Relaxed structures from a DFT study of one H2O molecule in hydrogenated amorphous silicon nitride (SiN:H) with 20% H (modelled as Si44N62H26)

They can include metastable forms, forms that only their symmetry keeps from distorting, and reference structures, such as a clean host or a free molecule. Many lattices were held, and may come from another functional. Learned potentials proposed many of the starting structures, and made any amorphous part.

A cell of the film with one added H2O (28 H, 62 N, 1 O and 44 Si atoms), relaxed in r2SCAN+rVV10:
135
Lattice="10.9457 0.0126 0.1342 0.0137 10.8447 -0.291 0.1327 -0.2902 11.6509" pbc="T T T"
N 7.632 4.157 0.004
Si 2.064 7.416 -0.028
N 9.91 9.194 0.029
Si 4.758 0.76 0.11
N 3.583 6.466 0.186
N 4.471 3.999 0.278
N 9.447 6.433 0.362
N 6.516 6.551 0.425
N 0.949 3.113 0.464
H 1.936 2.824 0.566
Si 6.117 3.342 0.576
Si 7.95 5.651 0.831
H 8.012 0.001 0.993
Si 0.092 1.701 1.035
Si 10.174 7.861 1.12
N 5.055 8.713 1.225
N 1.192 0.344 1.292
N 0.977 7.545 1.302
Si 3.803 5.254 1.398
H 1.683 4.379 1.496
N 4.624 0.591 1.818
Si 5.862 7.324 1.831
H 3.184 2.692 2.047
N 2.341 4.871 2.129
Si 4.426 9.91 2.32
H 9.09 2.137 2.412
N 5.831 3.206 2.358
H 9.43 7.992 2.368
H 7.506 8.753 2.429
N 7.732 5.283 2.521
N 5.015 5.901 2.523
N 10.087 2.032 2.612
Si 4.405 2.143 2.615
N 2.796 9.462 2.644
Si 1.502 10.607 2.576
Si 1.598 8.134 2.821
H 8.566 4.995 3.031
N 6.949 8.072 2.958
N 0.416 9.36 3.106
Si 6.189 4.746 3.157
H 0.121 4.933 3.401
Si 1.589 5.083 3.636
N 1.258 1.141 3.849
N 5.218 10.101 3.866
N 1.88 6.825 3.957
Si 10.48 1.429 4.193
N 3.982 1.793 4.25
H 9.431 7.456 4.306
Si 6.247 8.812 4.341
N 9.326 0.105 4.477
H 4.672 7.113 4.641
Si 10.379 9.58 4.567
Si 2.332 2.1 4.847
N 2.063 3.834 4.768
N 6.228 4.671 4.916
H 1.805 7.155 4.921
Si 5.172 0.799 4.986
N 6.731 1.54 5.001
N 9.675 8.111 5.047
N 5.505 7.458 5.132
N 7.332 9.521 5.446
Si 7.933 0.316 5.524
H 8.877 4.294 5.486
Si 6.777 3.182 5.705
H 2.336 4.186 5.705
N 10.666 1.984 5.84
N 0.323 10.016 5.833
N 8.432 3.467 5.864
Si 6.317 6.176 5.939
H 3.098 9.633 5.945
Si 8.413 8.331 6.185
N 2.137 1.3 6.477
N 4.753 0.787 6.627
N 7.865 6.74 6.574
H 0.266 9.315 6.567
Si 0.501 0.766 6.707
Si 9.365 2.419 6.818
H 5.384 8.912 6.854
Si 3.25 0.07 6.954
H 9.928 5.259 7.023
N 8.429 0.922 7.074
O 3.112 4.353 7.215
H 4.005 4.761 7.161
N 6.086 3.187 7.339
N 5.531 5.899 7.448
H 2.769 6.928 7.388
N 8.933 9.057 7.629
H 3.212 3.493 7.668
Si 8.877 5.913 7.834
N 5.264 8.744 7.848
Si 5.28 1.799 7.941
H 9.876 3.059 8.02
H 0.98 5.429 8.064
Si 9.006 -0.142 8.353
N 10.602 0.529 8.402
Si 6.264 4.627 8.357
N 3.086 6.878 8.361
Si 4.788 7.207 8.404
H 8.58 8.559 8.449
H 7.807 2.381 8.517
N 3.359 -0.142 8.662
N 6.091 0.596 8.835
N 7.919 4.862 8.816
H 10.307 7.533 8.828
Si 5.028 10.132 8.807
N 4.09 2.427 9.101
Si 1.981 5.755 9.089
N 9.7 6.764 9.102
H 1.546 9.565 9.211
N 8.015 2.328 9.507
Si 2.947 1.247 9.602
N 1.368 1.932 9.587
N 8.368 10.557 9.744
Si 0.243 0.679 9.843
N 5.338 4.727 9.776
N 2.402 4.339 10.049
N 1.089 10.08 9.962
Si 7.168 0.981 10.099
Si 8.589 3.781 10.096
N 5.207 7.38 10.053
Si 4.03 3.745 10.224
N 10.351 4.183 10.244
N 1.093 6.569 10.382
Si 0.98 3.377 10.45
Si 10.408 5.947 10.483
N 5.281 9.936 10.518
Si 5.331 5.988 10.963
H 10.851 8.957 11.034
N 3.277 0.757 11.215
Si 4.65 8.529 11.212
N 2.924 8.692 11.306
Si 2.184 10.252 11.289
Si 9.171 10.348 11.292
N 10.233 0.91 11.444
N 6.239 1.511 11.471

A cell of the film with one added H2O (28 H, 62 N, 1 O and 44 Si atoms), relaxed in r2SCAN+rVV10:
135
Lattice="10.9457 0.0126 0.1342 0.0137 10.8447 -0.291 0.1327 -0.2902 11.6509" pbc="T T T"
N 7.635 4.157 -0.007
Si 2.04 7.398 -0.006
Si 4.775 0.751 0.098
N 10.032 9.245 0.115
N 3.536 6.445 0.218
N 4.48 4.03 0.26
N 9.41 6.479 0.35
N 6.484 6.521 0.415
H 1.921 2.811 0.546
N 0.939 3.126 0.472
Si 6.12 3.342 0.557
Si 7.936 5.647 0.827
Si 0.069 1.698 1.012
H 8.132 0.273 1.066
Si 10.19 7.872 1.155
N 5.001 8.684 1.225
N 1.211 0.373 1.288
N 0.981 7.495 1.341
Si 3.8 5.237 1.428
H 1.729 4.261 1.642
N 4.659 0.579 1.805
Si 5.851 7.321 1.822
H 3.204 2.631 1.97
N 2.4 4.777 2.247
N 5.832 3.209 2.339
Si 4.429 9.91 2.316
H 9.084 2.069 2.416
H 9.435 7.947 2.4
H 7.462 8.789 2.358
N 7.733 5.288 2.514
N 5.02 5.902 2.53
N 10.088 2.042 2.607
Si 4.418 2.134 2.589
N 2.798 9.491 2.644
Si 1.508 10.637 2.571
Si 1.621 8.158 2.828
N 6.945 8.101 2.918
H 8.568 4.998 3.021
N 0.422 9.378 3.082
Si 6.195 4.744 3.153
H 0.175 5.019 3.557
Si 1.655 5.125 3.729
N 1.275 1.166 3.856
N 5.22 10.113 3.857
N 1.981 6.873 3.968
Si 10.496 1.451 4.187
N 3.987 1.826 4.233
H 9.436 7.475 4.276
Si 6.261 8.826 4.32
N 9.339 0.129 4.471
Si 10.385 9.597 4.544
H 4.717 7.104 4.595
Si 2.358 2.104 4.882
N 2.055 3.864 4.927
N 6.245 4.676 4.905
H 2.092 7.231 4.917
Si 5.176 0.814 4.974
N 6.736 1.55 4.989
N 9.686 8.126 5.018
N 5.529 7.465 5.108
N 7.345 9.534 5.425
Si 7.943 0.33 5.512
H 8.873 4.309 5.49
Si 6.78 3.188 5.702
N 10.684 2.01 5.841
H 1.49 4.012 5.771
N 0.326 10.025 5.812
N 8.435 3.479 5.872
Si 6.333 6.185 5.927
H 3.101 9.621 5.936
Si 8.431 8.344 6.159
N 2.142 1.288 6.481
N 7.89 6.754 6.55
H 0.291 9.312 6.536
N 4.748 0.785 6.61
Si 0.505 0.767 6.703
Si 9.371 2.429 6.82
Si 3.254 0.056 6.946
H 5.381 8.873 6.867
N 8.437 0.935 7.061
H 9.944 5.281 7.056
N 6.083 3.182 7.326
H 2.919 6.505 7.279
N 5.576 5.921 7.436
N 8.947 9.073 7.605
Si 8.865 5.937 7.833
Si 5.252 1.81 7.928
N 5.244 8.718 7.863
H 9.892 3.07 8.019
H 1.019 5.338 8.044
Si 9.017 -0.125 8.34
Si 6.242 4.63 8.329
N 3.111 6.692 8.266
N 10.616 0.532 8.391
Si 4.786 7.16 8.392
H 8.566 8.581 8.413
H 7.755 2.444 8.482
N 3.359 -0.153 8.653
N 6.072 0.595 8.825
N 7.904 4.885 8.806
Si 5.019 10.124 8.796
H 10.267 7.579 8.856
N 4.086 2.418 9.098
Si 1.961 5.737 9.114
N 9.664 6.802 9.122
H 1.545 9.546 9.214
N 7.987 2.369 9.465
Si 2.941 1.247 9.586
N 1.362 1.929 9.598
Si 0.231 0.673 9.848
N 5.326 4.717 9.753
N 8.368 -0.238 9.999
N 2.393 4.327 10.041
N 1.11 10.093 9.953
Si 7.176 1.011 10.059
Si 8.578 3.802 10.077
N 5.135 7.345 10.066
Si 4.021 3.733 10.191
N 10.343 4.206 10.242
N 1.083 6.574 10.375
Si 0.968 3.372 10.453
Si 10.39 5.967 10.486
N 5.289 9.89 10.524
Si 5.285 5.938 10.974
H 7.983 7.977 10.972
H 6.882 9.117 10.966
N 3.301 0.74 11.197
Si 4.58 8.495 11.221
N 2.877 8.684 11.31
H 11.035 9.14 11.255
Si 2.186 10.271 11.286
Si 9.1 10.279 11.323
N 10.231 0.883 11.429
N 6.241 1.511 11.445
O 7.697 8.789 11.427

A cell of the film with one added H2O (28 H, 62 N, 1 O and 44 Si atoms), relaxed in r2SCAN+rVV10:
135
Lattice="10.9457 0.0126 0.1342 0.0137 10.8447 -0.291 0.1327 -0.2902 11.6509" pbc="T T T"
Si 2.09 7.429 0.008
N 9.921 9.197 0.036
Si 4.775 0.765 0.083
N 4.504 4.033 0.245
N 3.582 6.461 0.197
N 6.551 6.559 0.411
H 1.969 2.798 0.523
N 0.987 3.119 0.451
Si 6.142 3.355 0.544
N 9.507 6.397 0.458
Si 7.976 5.644 0.841
H 8.024 0.014 0.992
Si 0.11 1.713 1.016
Si 10.191 7.879 1.151
N 5.064 8.708 1.205
N 1.209 0.36 1.273
N 0.997 7.541 1.33
Si 3.826 5.247 1.398
H 1.756 4.271 1.609
N 4.655 0.587 1.791
Si 5.878 7.323 1.811
H 3.208 2.65 1.965
N 2.416 4.801 2.213
N 5.84 3.204 2.324
Si 4.442 9.913 2.292
H 9.113 2.173 2.392
H 9.425 8.05 2.375
H 7.517 8.748 2.437
N 7.742 5.261 2.518
N 5.039 5.901 2.501
Si 4.421 2.139 2.576
N 10.11 2.061 2.592
N 2.81 9.488 2.622
Si 1.518 10.63 2.557
Si 1.63 8.166 2.828
N 6.946 8.066 2.947
H 8.572 4.994 3.044
Si 6.195 4.736 3.139
N 0.434 9.386 3.079
H 0.179 5.026 3.517
Si 1.657 5.126 3.693
N 1.268 1.156 3.838
N 5.204 10.102 3.845
N 1.988 6.87 3.958
Si 10.488 1.437 4.168
N 3.977 1.822 4.219
H 9.332 7.508 4.18
Si 6.217 8.796 4.323
N 9.319 0.127 4.435
Si 10.358 9.588 4.512
H 4.606 7.125 4.606
Si 2.351 2.087 4.864
N 2.017 3.843 4.89
N 6.203 4.648 4.885
H 2.059 7.22 4.915
N 9.627 8.135 4.925
Si 5.156 0.799 4.961
N 6.713 1.525 4.962
N 5.448 7.447 5.092
N 7.316 9.498 5.404
Si 7.902 0.278 5.468
H 8.867 4.26 5.487
Si 6.757 3.168 5.67
H 1.341 3.944 5.655
N 10.677 1.971 5.836
N 8.427 3.402 5.793
N 0.279 9.984 5.805
Si 6.272 6.164 5.894
H 3.105 9.608 5.948
Si 8.42 8.283 6.131
N 7.839 6.69 6.445
N 2.124 1.256 6.463
H 0.232 9.258 6.516
N 4.739 0.795 6.601
Si 0.492 0.72 6.694
Si 9.301 2.312 6.739
Si 3.257 0.05 6.948
H 5.464 8.904 6.86
N 8.4 0.864 7.026
O 10.218 4.923 7.122
H 10.01 7.053 7.07
H 0.144 5.328 7.195
N 6.108 3.188 7.311
H 2.89 6.633 7.334
N 5.557 5.917 7.429
H 10.19 4.051 7.622
N 8.809 9.064 7.601
Si 9.003 6.152 7.782
N 5.265 8.742 7.843
Si 5.271 1.821 7.91
H 9.801 2.858 8.015
H 1.183 5.384 8.053
Si 8.972 -0.166 8.335
Si 6.32 4.659 8.299
N 3.138 6.768 8.317
N 10.582 0.498 8.385
Si 4.829 7.187 8.383
H 8.523 8.547 8.432
H 7.741 2.448 8.483
N 3.369 -0.144 8.653
N 8.006 4.905 8.691
N 6.098 0.609 8.803
Si 5.045 10.139 8.788
N 4.112 2.428 9.087
H 10.213 7.615 9.103
Si 2.045 5.78 9.184
H 1.549 9.566 9.195
N 9.66 6.779 9.29
N 8.008 2.366 9.459
Si 2.963 1.26 9.576
N 1.368 1.928 9.56
N 8.372 10.581 9.74
Si 0.241 0.672 9.822
N 5.414 4.718 9.752
N 1.095 10.079 9.949
Si 8.587 3.836 10.027
N 2.441 4.324 10.029
N 5.195 7.364 10.048
Si 7.176 1.009 10.065
Si 4.086 3.748 10.176
N 10.385 4.187 10.216
Si 1.007 3.368 10.436
N 1.119 6.566 10.418
N 5.293 9.937 10.497
Si 10.423 5.929 10.566
Si 5.363 5.967 10.955
H 10.859 8.957 11.039
N 3.289 0.765 11.194
Si 4.664 8.531 11.193
N 2.935 8.699 11.299
Si 2.197 10.263 11.269
Si 9.177 10.358 11.289
N 10.246 0.917 11.431
N 6.251 1.525 11.441
N 7.794 3.885 11.62

A cell of the film with one added H2O (28 H, 62 N, 1 O and 44 Si atoms), relaxed in r2SCAN+rVV10:
135
Lattice="11.3956 -0.1484 0.1518 -0.1483 11.091 -0.0746 0.1514 -0.0749 10.7624" pbc="T T T"
N 1.529 4.754 0.124
N 7.646 5.662 0.206
Si 8.628 2.435 0.364
N 1.6 10.507 0.35
N 9.838 1.227 0.548
N 5.603 3.995 0.457
Si 3.822 7.253 0.516
N 6.026 10.243 0.452
H 2.598 10.524 0.556
Si 11.032 2.419 0.744
N 9.768 3.67 0.896
Si 6.645 6.909 0.953
N 7.233 1.726 1.069
H 3.608 5.94 1.128
N 0.715 7.427 1.081
Si 7.542 9.737 1.112
Si 0.731 9.276 1.25
N 10.559 9.886 1.331
Si 8.806 5.01 1.439
N 3.287 3.067 1.475
H 3.51 8.324 1.49
Si 1.71 3.872 1.595
N 7.607 8.133 1.69
N 0.71 2.439 1.891
Si 5.968 4.464 2.155
N 9.627 6.287 2.242
N 5.772 6.182 2.284
Si -0.032 6.437 2.332
N 8.069 10.772 2.436
N 7.694 4.277 2.574
N 0.63 4.854 2.556
Si 7.203 1.151 2.72
Si 9.769 10.365 2.802
H 5.049 0.114 2.9
N 5.418 1.067 2.884
Si 4.099 2.244 2.867
N 1.277 9.276 2.868
Si 8.676 7.595 2.988
H 1.714 10.153 3.131
Si 0.969 1.573 3.308
N 5.005 3.689 3.417
N 2.722 1.376 3.519
N 9.769 8.812 3.563
N 11.197 0.166 3.73
H 5.172 8.304 3.704
Si 5.814 6.984 3.844
N 0.173 7.054 3.899
Si 0.015 8.719 3.919
N 7.902 2.034 4.087
Si 0.155 4.184 4.099
Si 8.192 3.804 4.173
N 7.515 7.189 4.212
H 3.028 0.74 4.266
N 0.464 2.581 4.597
O 4.307 10.439 4.738
N 9.841 4.358 4.777
Si 5.286 4.363 5.001
N 1.45 4.928 4.996
N 4.877 6.098 5.073
H 7.848 6.767 5.077
H 4.18 9.55 5.1
H 5.177 10.74 5.09
N 6.997 4.401 5.297
Si 1.018 6.522 5.26
Si 10.851 10.91 5.347
N 9.304 0.058 5.483
N 0.199 9.465 5.453
Si 8.016 1.211 5.624
N 2.335 7.552 5.574
H 7.083 10.138 5.656
H 1.837 4.467 5.818
N 6.904 -0.075 6.142
H 8.843 10.46 6.1
H 2.574 10.197 6.249
Si 0.592 2.421 6.293
H 4.943 2.466 6.323
N 4.619 3.437 6.321
Si 3.77 6.777 6.259
Si 1.696 9.037 6.293
Si 10.167 4.902 6.459
N 0.213 0.766 6.669
N 11.212 6.321 6.683
H 1.983 2.617 6.781
H 4.318 0.063 6.93
N 7.779 2.434 6.899
Si 7.342 4.132 6.974
N 11.01 3.524 7.135
H 9.695 9.11 7.131
N 8.709 5.134 7.308
N 4.168 8.079 7.34
N 3.487 5.492 7.405
H 5.151 8.241 7.581
N 4.878 0.41 7.711
N 9.277 9.836 7.717
Si 6.288 10.858 7.733
Si 4.487 4.182 7.903
H 8.571 5.977 7.861
N 1.494 8.466 7.931
H 2.373 1.141 7.97
H 11.439 3.849 8.007
Si 0.116 7.367 7.993
Si 10.56 0.06 8.127
H 10.217 2.279 8.155
H 1.485 4.211 8.335
N 6.205 4.45 8.348
H 3.107 5.927 8.251
H 10.347 8.014 8.437
N 9.714 1.445 8.498
Si 8.126 1.945 8.513
N 6.552 9.286 8.509
N 2.498 0.49 8.739
Si 3.07 8.375 8.693
H 8.411 7.625 8.93
Si 8.251 9.096 8.895
N 7.11 0.731 9.079
Si 4.073 0.221 9.198
N 3.673 3.466 9.302
N 0.28 6.275 9.274
N 11.188 10.606 9.466
Si 1.946 3.589 9.558
N 3.998 9.608 9.565
N 8.103 3.137 9.724
H 10.824 5.622 9.674
Si 1.338 0.454 9.937
N 2.861 7.16 9.925
Si 6.937 4.362 9.995
Si 5.584 9.09 9.982
N 0.987 2.212 10.066
N 4.799 1.232 10.449
N 8.642 9.796 10.409
Si 1.42 6.384 10.517
N 5.594 7.49 10.647
Si 6.431 0.727 10.71
Si 4.412 2.912 10.789
Si 10.078 10.604 10.754

A cell of the film with one added H2O (28 H, 62 N, 1 O and 44 Si atoms), relaxed in r2SCAN+rVV10:
135
Lattice="11.3956 -0.1484 0.1518 -0.1483 11.091 -0.0746 0.1514 -0.0749 10.7624" pbc="T T T"
N 1.519 4.766 0.12
N 7.641 5.656 0.222
Si 8.63 2.426 0.397
N 1.607 10.511 0.363
N 5.603 3.989 0.46
Si 3.816 7.234 0.504
N 6.009 10.243 0.481
H 2.61 10.5 0.546
N 9.846 1.229 0.627
Si 11.039 2.425 0.766
N 9.774 3.671 0.913
Si 6.638 6.905 0.948
N 7.227 1.716 1.101
H 3.602 5.915 1.099
N 0.722 7.432 1.078
Si 7.535 9.747 1.134
Si 0.733 9.281 1.255
Si 8.808 5.004 1.44
N 10.564 9.891 1.368
N 3.293 3.059 1.485
H 3.499 8.291 1.492
Si 1.719 3.877 1.596
N 7.601 8.132 1.687
N 0.725 2.442 1.905
Si 5.973 4.456 2.152
N 9.646 6.28 2.226
N 5.742 6.173 2.27
Si -0.013 6.436 2.324
N 8.053 10.755 2.477
N 7.699 4.279 2.59
N 0.647 4.857 2.561
H 5.048 0.091 2.738
Si 7.198 1.131 2.749
Si 9.763 10.375 2.846
N 5.402 1.03 2.939
Si 4.106 2.241 2.884
Si 8.699 7.579 2.942
N 1.304 9.271 2.865
H 1.683 10.175 3.124
Si 0.961 1.581 3.325
N 5.031 3.668 3.425
N 2.72 1.406 3.563
N 9.772 8.794 3.57
H 5.239 8.343 3.749
N 11.228 0.152 3.756
Si 5.801 6.976 3.819
N 0.188 7.052 3.892
Si 0.037 8.716 3.908
N 7.906 2.012 4.108
Si 0.16 4.189 4.102
Si 8.208 3.766 4.179
N 7.534 7.083 4.163
H 2.957 0.938 4.441
N 0.444 2.586 4.606
H 7.773 6.236 4.691
N 9.846 4.362 4.775
Si 5.308 4.347 5.009
N 1.451 4.924 5.005
N 4.896 6.084 5.059
N 7.025 4.391 5.313
Si 1.029 6.519 5.257
N 9.284 -0.051 5.381
N 0.253 9.451 5.446
Si 10.85 10.861 5.37
H 8.168 7.755 5.546
Si 8.022 1.158 5.641
N 2.366 7.521 5.561
H 6.77 10.177 5.567
H 8.686 10.185 5.614
H 1.834 4.463 5.829
H 2.712 10.162 6.072
N 6.881 -0.04 6.166
H 9.569 7.512 6.239
Si 1.779 9.032 6.239
Si 0.561 2.421 6.3
H 4.99 2.447 6.324
N 4.639 3.411 6.319
Si 3.8 6.767 6.257
O 8.679 7.893 6.389
Si 10.17 4.894 6.474
N 0.141 0.782 6.67
N 11.193 6.352 6.662
H 1.96 2.588 6.785
N 7.851 2.403 6.912
H 4.348 0.019 6.964
Si 7.382 4.094 6.991
H 9.254 9.389 7.015
N 11.032 3.55 7.148
N 4.2 8.055 7.35
N 8.732 5.106 7.364
N 3.51 5.473 7.395
H 8.46 6.086 7.492
H 5.183 8.233 7.58
N 4.888 0.397 7.743
H 0.1 4.047 7.84
N 9.2 10.009 7.823
Si 6.312 10.858 7.754
Si 4.502 4.159 7.902
N 1.545 8.508 7.889
H 2.393 1.175 8.003
Si 0.125 7.449 7.961
Si 10.54 0.109 8.178
H 3.134 5.912 8.241
H 1.498 4.229 8.342
N 6.218 4.415 8.346
H 10.385 8.167 8.312
H 10.296 2.373 8.395
Si 8.165 1.948 8.546
N 6.559 9.291 8.548
N 9.774 1.524 8.628
N 2.498 0.489 8.746
Si 3.095 8.37 8.683
Si 8.263 9.129 8.949
N 7.12 0.751 9.095
H 8.472 7.674 9.073
Si 4.071 0.209 9.216
N 3.675 3.459 9.307
N 0.261 6.357 9.254
N 11.186 10.62 9.502
Si 1.949 3.593 9.565
H 10.781 5.732 9.632
N 3.995 9.6 9.58
N 8.101 3.135 9.761
N 2.858 7.153 9.91
Si 1.343 0.457 9.952
Si 6.943 4.359 10
Si 5.585 9.091 9.997
N 0.994 2.219 10.083
N 4.798 1.222 10.468
Si 1.407 6.399 10.498
N 8.631 9.852 10.463
N 5.588 7.485 10.65
Si 6.438 0.725 10.718
Si 4.417 2.903 10.793
Si 10.084 10.62 10.798

A cell of the film with one added H2O (28 H, 62 N, 1 O and 44 Si atoms), relaxed in r2SCAN+rVV10:
135
Lattice="11.3956 -0.1484 0.1518 -0.1483 11.091 -0.0746 0.1514 -0.0749 10.7624" pbc="T T T"
Si 4.269 2.975 0.039
N 1.517 4.767 0.126
N 7.654 5.658 0.211
Si 8.626 2.427 0.39
Si 3.897 6.98 0.387
N 6.021 10.23 0.449
N 1.567 10.53 0.357
N 5.638 3.949 0.472
N 9.842 1.228 0.566
H 3.891 5.551 0.625
Si 11.033 2.424 0.751
H 2.509 10.631 0.75
N 9.764 3.665 0.926
Si 6.664 6.914 0.945
N 7.229 1.708 1.087
N 0.684 7.436 1.057
Si 7.553 9.745 1.114
Si 0.695 9.281 1.231
N 10.514 9.869 1.342
N 3.292 3.073 1.485
Si 8.807 5.011 1.453
Si 1.71 3.878 1.599
H 3.436 7.656 1.612
H 4.59 9.877 1.588
N 7.614 8.14 1.685
N 0.719 2.442 1.892
Si 5.974 4.472 2.159
N 9.626 6.293 2.248
O 3.827 10.035 2.186
N 5.75 6.195 2.258
Si -0.034 6.443 2.322
H 3.442 9.183 2.448
N 8.055 10.773 2.453
N 7.691 4.294 2.59
N 0.624 4.859 2.554
Si 7.197 1.161 2.754
N 1.271 9.275 2.845
Si 9.755 10.371 2.827
Si 4.109 2.28 2.901
H 5.01 0.163 2.977
N 5.426 1.104 2.985
Si 8.677 7.599 2.992
H 1.637 10.189 3.091
Si 0.953 1.602 3.323
N 5.007 3.726 3.426
N 2.709 1.48 3.595
N 9.767 8.811 3.587
N 11.216 0.162 3.728
H 5.16 8.321 3.727
Si 5.802 6.994 3.832
N 0.195 7.058 3.885
Si 0.02 8.718 3.915
N 7.935 2.05 4.096
Si 0.139 4.2 4.102
Si 8.199 3.816 4.186
N 7.503 7.187 4.196
H 2.943 1.001 4.468
N 0.396 2.59 4.604
N 9.837 4.393 4.785
Si 5.301 4.373 5.014
N 1.45 4.92 4.989
N 4.891 6.103 5.071
H 7.825 6.761 5.063
Si 1.033 6.518 5.249
N 7.008 4.407 5.314
Si 10.859 10.9 5.346
N 9.302 0.027 5.436
N 0.246 9.472 5.441
Si 8.031 1.215 5.632
N 2.36 7.533 5.555
H 6.865 10.209 5.572
H 1.833 4.46 5.814
H 8.781 10.382 5.959
H 2.702 10.165 6.089
N 6.901 -0.007 6.161
Si 1.766 9.037 6.243
Si 0.558 2.434 6.297
H 5.006 2.471 6.327
N 4.639 3.428 6.326
Si 3.79 6.777 6.257
Si 10.168 4.928 6.468
N 0.198 0.772 6.667
N 11.224 6.341 6.666
H 1.961 2.623 6.757
N 7.819 2.448 6.911
H 4.307 0.033 6.961
Si 7.361 4.138 6.988
H 9.661 9.127 7.101
N 11 3.546 7.15
N 8.714 5.16 7.325
N 3.5 5.48 7.393
N 4.181 8.063 7.354
H 5.163 8.266 7.559
N 4.857 0.403 7.736
N 9.269 9.847 7.711
Si 6.28 10.884 7.725
H 8.558 6.018 7.848
Si 4.497 4.173 7.908
N 1.528 8.5 7.894
H 2.387 1.161 7.983
H 11.433 3.872 8.019
Si 0.136 7.408 7.961
Si 10.556 0.051 8.126
H 10.24 2.275 8.226
H 3.099 5.913 8.232
H 1.498 4.218 8.335
N 6.216 4.441 8.362
H 10.372 8.062 8.404
N 9.723 1.436 8.524
Si 8.141 1.948 8.524
N 6.55 9.304 8.498
N 2.487 0.492 8.741
Si 3.081 8.368 8.69
H 8.416 7.642 8.935
Si 8.246 9.113 8.887
N 7.1 0.75 9.082
Si 4.053 0.204 9.223
N 0.267 6.308 9.246
N 3.68 3.467 9.316
N 11.183 10.599 9.471
Si 1.95 3.597 9.563
N 3.99 9.595 9.579
N 8.125 3.133 9.741
H 10.774 5.727 9.657
Si 1.326 0.461 9.939
N 2.855 7.125 9.889
Si 6.951 4.347 10.006
Si 5.582 9.083 9.956
N 0.981 2.224 10.067
N 8.627 9.822 10.401
N 4.789 1.216 10.47
Si 1.394 6.395 10.498
N 5.618 7.49 10.622
Si 6.429 0.73 10.71
Si 10.072 10.609 10.758

A cell of the film with one added H2O (28 H, 62 N, 1 O and 44 Si atoms), relaxed in r2SCAN+rVV10:
135
Lattice="11.3956 -0.1484 0.1518 -0.1483 11.091 -0.0746 0.1514 -0.0749 10.7624" pbc="T T T"
N 1.534 4.756 0.119
N 7.649 5.657 0.206
Si 8.627 2.434 0.398
N 1.598 10.508 0.362
N 5.61 3.993 0.454
Si 3.822 7.233 0.498
N 6.012 10.241 0.471
N 9.849 1.24 0.587
H 2.594 10.525 0.578
Si 11.04 2.436 0.749
N 9.772 3.677 0.907
Si 6.65 6.908 0.941
N 7.228 1.714 1.096
H 3.621 5.91 1.089
N 0.711 7.423 1.077
Si 7.537 9.746 1.131
Si 0.725 9.27 1.255
Si 8.807 5.013 1.442
N 10.553 9.88 1.351
N 3.295 3.055 1.479
H 3.514 8.29 1.487
Si 1.72 3.871 1.595
N 7.621 8.13 1.66
N 0.723 2.435 1.891
Si 5.976 4.466 2.154
N 9.627 6.288 2.24
N 5.77 6.188 2.273
Si -0.035 6.429 2.326
N 0.632 4.847 2.548
N 8.061 10.76 2.465
N 7.697 4.275 2.576
Si 7.202 1.137 2.75
H 5.053 0.085 2.762
Si 9.762 10.355 2.829
N 5.407 1.029 2.936
Si 4.109 2.238 2.877
N 1.284 9.265 2.868
Si 8.668 7.59 2.984
H 1.681 10.161 3.13
Si 0.958 1.569 3.308
N 5.027 3.67 3.417
N 2.72 1.386 3.539
N 9.769 8.795 3.577
N 11.204 0.153 3.738
H 5.113 8.311 3.73
Si 5.79 6.994 3.837
N 0.181 7.039 3.891
Si 0.021 8.7 3.917
N 7.909 2.027 4.099
Si 0.158 4.168 4.09
Si 8.2 3.801 4.177
N 7.489 7.201 4.178
H 2.955 0.911 4.415
N 0.46 2.565 4.601
N 9.855 4.339 4.768
Si 5.297 4.36 5.002
N 1.462 4.902 4.978
N 4.846 6.076 5.032
Si 1.026 6.495 5.247
H 7.752 7.048 5.15
N 7.007 4.385 5.312
N 0.225 9.448 5.448
Si 10.855 10.878 5.355
N 9.301 0.008 5.456
Si 8.024 1.184 5.63
N 2.339 7.518 5.557
H 6.88 10.165 5.585
H 1.844 4.441 5.802
H 8.789 10.372 5.996
H 2.665 10.16 6.095
N 6.901 -0.046 6.163
Si 3.783 6.782 6.241
Si 0.597 2.397 6.293
H 4.976 2.461 6.319
N 4.619 3.423 6.316
Si 1.747 9.018 6.251
Si 10.186 4.866 6.46
N 0.207 0.748 6.672
N 11.226 6.291 6.665
H 1.996 2.581 6.769
N 7.818 2.406 6.913
H 4.323 0.032 6.954
Si 7.393 4.093 6.971
O 6.857 7.089 7.025
N 11.031 3.499 7.139
H 9.668 9.115 7.155
N 4.106 8.108 7.334
N 8.764 5.071 7.362
N 3.542 5.509 7.415
H 8.47 6.048 7.46
H 6.741 7.919 7.55
H 5.056 8.416 7.496
H 6.425 6.413 7.584
N 4.87 0.407 7.728
N 9.274 9.85 7.747
Si 6.293 10.887 7.733
H 0.059 3.98 7.858
Si 4.501 4.167 7.897
N 1.483 8.49 7.902
H 2.379 1.152 7.987
Si 0.111 7.369 7.958
Si 10.566 0.053 8.142
H 10.244 2.277 8.197
H 1.503 4.218 8.328
N 6.227 4.443 8.338
H 3.178 5.947 8.268
H 10.315 7.986 8.369
N 9.74 1.443 8.537
Si 8.152 1.935 8.534
N 6.565 9.312 8.536
N 2.494 0.483 8.743
Si 3.041 8.387 8.694
Si 8.276 9.138 8.957
N 7.108 0.741 9.09
H 8.435 7.677 9.073
Si 4.067 0.217 9.213
N 3.684 3.459 9.301
N 0.27 6.297 9.262
N 11.189 10.605 9.491
Si 1.956 3.592 9.554
H 10.798 5.663 9.648
N 3.989 9.606 9.573
N 8.108 3.122 9.748
Si 1.339 0.457 9.948
N 2.848 7.161 9.916
Si 6.955 4.356 9.996
Si 5.572 9.093 9.999
N 0.994 2.217 10.068
N 8.629 9.879 10.443
N 4.799 1.226 10.462
Si 1.406 6.386 10.507
N 5.593 7.481 10.627
Si 6.434 0.725 10.72
Si 4.421 2.91 10.791
Si 10.089 10.628 10.786
